Relaxed structures: Fd-3m LaRu2(111) on P63/mmc Mg(0001)

1 cell of LaRu2(111) on 3 of Mg(0001), with [1-10] along [1-100]; the film is strained by +0.5% and +0.5% in the plane and −0.7% along its normal. The learned potential PET-MAD placed the film on the substrate, for up to three pairs of terminations. DFT then relaxed up to 6 Å on each side of the interface, with the rest of the substrate held and the rest of the film rigid, and the same atoms of each slab alone.

The interface (6 La, 15 Mg and 12 Ru atoms), relaxed in r2SCAN+rVV10:
33
Lattice="0 5.4417 0 -4.7126 -2.7208 0 0 0 38.4" pbc="T T F"
Mg -3.142 -1.814 6.698
Mg -1.571 0.907 6.698
Mg 0 3.628 6.698
Mg -4.711 -0.908 9.315
Mg -3.14 1.813 9.315
Mg -1.57 4.534 9.315
Mg -3.142 -1.814 11.912
Mg -1.571 0.907 11.912
Mg 0 3.628 11.912
Mg -0.005 1.824 14.422
Mg -3.147 1.822 14.482
Mg -1.576 -0.894 14.555
Mg -3.251 -1.855 17.122
Mg -4.593 0.824 17.093
Mg -1.534 1.045 17.117
Ru -4.663 -0.869 19.487
La -1.521 4.548 19.794
Ru -3.835 0.558 21.333
Ru -1.65 1.818 21.317
Ru -3.832 3.094 21.327
La -1.539 4.547 23.073
Ru -3.099 1.845 23.726
La -4.678 -0.887 24.104
Ru -2.329 0.465 25.801
Ru -4.682 1.818 25.802
Ru -2.329 3.189 25.798
La -4.692 -0.895 27.421
Ru -1.551 -0.892 28.057
La -3.125 1.827 28.486
Ru -3.112 -0.896 30.219
Ru -0.749 0.48 30.222
Ru -0.747 3.161 30.224
La -3.116 1.836 31.724

The strained slab of Fd-3m LaRu2(111) alone (6 La and 12 Ru atoms), relaxed in r2SCAN+rVV10:
18
Lattice="0 5.4417 0 -4.7126 -2.7208 0 0 0 25.6" pbc="T T F"
Ru -4.649 -0.858 6.762
La -1.51 -0.862 6.764
Ru -3.799 0.618 8.46
Ru -1.638 1.859 8.46
Ru -3.804 3.113 8.462
La -1.517 -0.867 10.2
Ru -3.081 1.866 10.866
La -4.658 -0.858 11.265
Ru -2.315 0.503 12.948
Ru -4.668 1.856 12.948
Ru -2.315 3.227 12.944
La -4.678 -0.857 14.568
Ru -1.537 -0.854 15.204
La -3.111 1.865 15.633
Ru -3.097 -0.858 17.366
Ru -0.734 0.518 17.368
Ru -0.732 3.199 17.37
La -3.102 1.874 18.87

The interface (6 La, 15 Mg and 12 Ru atoms), relaxed in r2SCAN+rVV10:
33
Lattice="0 5.4417 0 -4.7126 -2.7208 0 0 0 38.4" pbc="T T F"
Mg -3.142 -1.814 6.669
Mg -1.571 0.907 6.669
Mg 0 3.628 6.669
Mg -4.711 -0.908 9.285
Mg -3.14 1.813 9.285
Mg -1.57 4.534 9.285
Mg -3.142 -1.814 11.882
Mg -1.571 0.907 11.882
Mg 0 3.628 11.882
Mg -1.583 -0.881 14.384
Mg -4.701 -0.927 14.45
Mg -3.127 1.823 14.804
Mg -0.79 3.302 16.958
Mg -3.767 3.114 18.871
Mg -2.203 0.389 19.041
La -0.635 3.125 20.168
Ru -3.019 -1.016 21.437
Ru -0.583 0.411 21.42
Ru -3 1.807 21.421
La -0.599 3.161 23.232
Ru -2.157 0.456 23.469
La -3.743 3.16 24.311
Ru -3.757 0.419 25.858
Ru -1.404 1.791 25.854
Ru -1.404 4.508 25.858
La -3.76 3.145 27.565
Ru -0.616 3.146 27.952
La -2.187 0.43 28.641
Ru -4.594 -0.838 30.316
Ru -4.602 1.691 30.321
Ru -2.067 3.147 30.316
La -2.181 0.429 32.072
Ru -3.745 3.141 32.05

The strained slab of Fd-3m LaRu2(111) alone (6 La and 12 Ru atoms), relaxed in r2SCAN+rVV10:
18
Lattice="0 5.4417 0 -4.7126 -2.7208 0 0 0 25.6" pbc="T T F"
La -1.334 3.261 6.704
Ru -3.269 -0.88 8.239
Ru -3.212 1.776 8.245
Ru -0.767 0.521 8.253
La -0.625 3.254 9.967
Ru -2.111 0.559 10.419
La -3.736 3.259 11.051
Ru -3.784 0.522 12.649
Ru -1.431 1.894 12.645
Ru -1.431 4.611 12.648
La -3.787 3.248 14.355
Ru -0.642 3.249 14.743
La -2.213 0.533 15.431
Ru -4.62 -0.735 17.106
Ru -4.629 1.794 17.112
Ru -2.093 3.25 17.107
Ru -3.771 3.244 18.841
La -2.207 0.532 18.862
